Relaxed surfaces of ZnSiO3 (R-3)

Miller indices refer to the conventional cell with roughly a = 4.8 Å, c = 13.8 Å. A slab's termination, or an adsorbate's site, needn't be the most stable one. Unless it was free, the lattice is the bulk crystal's, which may come from another functional.

A (0001) slab (18 O, 6 Si and 6 Zn atoms), relaxed in r2SCAN:
30
Lattice="4.7433 0 0 -2.3716 4.1078 0 0 0 26.7849" pbc="T T F"
Zn 0 0 7.38
O 2.925 0.011 7.794
O 0.919 1.569 7.794
O 3.271 2.528 7.794
Si 0 2.739 8.724
Si 2.372 1.369 8.813
O -0.863 1.552 9.774
O 1.459 2.584 9.774
O -0.596 4.079 9.774
Zn 0 0 10.639
Zn 0 2.739 11.561
O 3.297 0.159 12.403
O 0.86 1.173 12.403
O 2.957 2.776 12.403
Si 2.372 1.369 13.301
Si 0 0 13.484
O 1.511 0.196 14.382
O 3.818 1.211 14.382
O 1.786 2.701 14.382
Zn 0 2.739 15.224
Zn 2.372 1.369 16.146
O 0.596 1.398 17.011
O -1.459 2.893 17.011
O 0.863 3.925 17.011
Si 0 0 17.972
Si 0 2.739 18.061
O -0.554 1.358 18.991
O 1.472 2.949 18.991
O -0.919 3.908 18.991
Zn 2.372 1.369 19.405

A (0001) slab (30 O, 10 Si and 10 Zn atoms), relaxed in r2SCAN with the first 20 atoms held:
50
Lattice="4.7433 0 0 -2.3716 4.1078 0 0 0 35.9917" pbc="T T F"
Si 0 0 13.477
O 1.509 0.2 14.38
O 3.816 1.206 14.38
O 1.791 2.701 14.38
Zn 0 2.739 15.212
Zn 2.372 1.369 16.177
O 0.581 1.407 17.008
O -1.444 2.901 17.008
O 0.863 3.908 17.008
Si 0 0 17.911
Si 0 2.739 18.08
O -0.581 1.332 18.984
O 1.509 2.939 18.984
O -0.928 3.945 18.984
Zn 2.372 1.369 19.815
Zn 0 0 20.78
O 2.953 0.037 21.611
O 0.928 1.532 21.611
O 3.235 2.538 21.611
Si 0 2.739 22.515
Zn 0 0 7.377
O 2.925 0.011 7.791
O 0.919 1.569 7.791
O 3.271 2.528 7.791
Si 0 2.739 8.721
Si 2.372 1.369 8.81
O -0.864 1.552 9.771
O 1.459 2.584 9.771
O -0.595 4.079 9.771
Zn 0 0 10.635
Zn 0 2.739 11.558
O 3.296 0.159 12.4
O 0.861 1.174 12.4
O 2.958 2.776 12.4
Si 2.372 1.369 13.303
Si 2.372 1.369 22.689
O -0.861 1.565 23.592
O 1.447 2.58 23.592
O -0.586 4.071 23.592
Zn 0 0 24.434
Zn 0 2.739 25.357
O 3.284 0.155 26.221
O 0.864 1.186 26.221
O 2.967 2.767 26.221
Si 2.372 1.369 27.182
Si 0 0 27.271
O 1.472 0.211 28.201
O 3.825 1.17 28.201
O 1.818 2.727 28.201
Zn 0 2.739 28.615
